Relaxed structures: In0.9375Ga0.0625As0.5P0.5/In0.75Ga0.25As0.5P0.5 on InP(001)

Each layer is strained to the substrate's lattice, and an alloy is one quasirandom cell.

A superlattice of the two layers (As24Ga8In40P24), relaxed in r2SCAN:
96
Lattice="8.3226 0 0 0 8.3226 0 0 0 35.6902" pbc="T T T"
In 4.224 0.035 0.799
In 8.257 0.007 0.785
In 4.174 4.13 0.839
In 8.308 4.157 0.789
As 2.077 0.023 2.275
P 2.07 4.142 2.261
As 6.251 4.259 2.427
As 6.242 8.224 2.45
In 2.104 2.132 3.806
In 2.079 6.196 3.778
In 6.215 2.086 3.887
Ga 6.24 6.234 3.904
P 4.229 6.225 5.221
P 8.252 6.224 5.225
P 4.134 2.096 5.33
As 0.024 2.093 5.37
In 4.13 8.296 6.736
In 4.17 4.187 6.781
In 8.31 4.241 6.841
In 0.032 8.238 6.796
P 2.096 4.189 8.275
P 6.222 4.183 8.294
P 2.098 8.291 8.281
As 6.225 8.306 8.308
In 2.081 2.083 9.739
In 6.243 2.136 9.799
In 2.124 6.235 9.785
In 6.196 6.191 9.842
As 0.018 6.209 11.332
P 4.14 6.217 11.317
As 0.012 2.112 11.366
As 4.149 2.099 11.357
In 4.172 8.249 12.825
In 4.124 4.231 12.892
In 8.309 8.301 12.877
In 0.037 4.183 12.984
As 6.223 8.194 14.447
As 2.097 8.291 14.397
P 2.12 4.194 14.452
As 6.202 4.281 14.495
In 2.166 2.102 15.887
In 6.169 2.055 15.882
In 2.098 6.224 15.999
Ga 6.221 6.26 15.978
As 0 2.092 17.331
P 8.196 6.225 17.333
P 4.174 1.984 17.445
P 4.286 6.331 17.404
Ga 4.211 -0.001 18.777
In 4.24 4.158 18.81
In 8.282 8.293 18.826
In 8.226 4.18 18.872
As 2.2 8.301 20.198
As 6.127 0.1 20.336
As 2.095 4.183 20.283
P 6.206 4.056 20.416
In 2.134 2.062 21.793
Ga 6.188 2.119 21.809
In 6.208 6.211 21.777
In 2.121 6.264 21.824
P 8.221 2.084 23.085
P 8.312 6.238 23.188
P 4.259 2.096 23.284
As 4.182 6.233 23.42
In 8.259 0.025 24.58
Ga 4.23 0.083 24.643
In 8.311 4.137 24.624
Ga 4.183 4.084 24.691
As 2.167 0.033 25.992
P 6.153 0.022 26.019
P 2.185 4.13 26.014
P 6.145 4.143 26.037
In 6.22 2.072 27.521
In 2.152 6.211 27.52
In 6.177 6.255 27.478
In 2.096 2.114 27.567
P 8.304 2.097 28.962
As 8.302 6.22 28.996
As 4.177 2.004 29.149
As 4.192 6.326 29.186
In 8.3 0.065 30.477
In 8.25 4.087 30.533
Ga 4.186 0.029 30.6
In 4.225 4.142 30.653
As 2.144 0.037 31.964
As 6.184 0.116 32.057
As 2.04 4.135 32.06
P 6.276 4.04 32.151
In 6.289 6.216 33.487
In 2.03 6.273 33.524
In 2.088 2.061 33.628
Ga 6.238 2.113 33.562
P 4.292 2.095 34.978
P 8.194 2.074 34.966
As 4.17 6.232 34.995
P 8.31 6.25 35.018
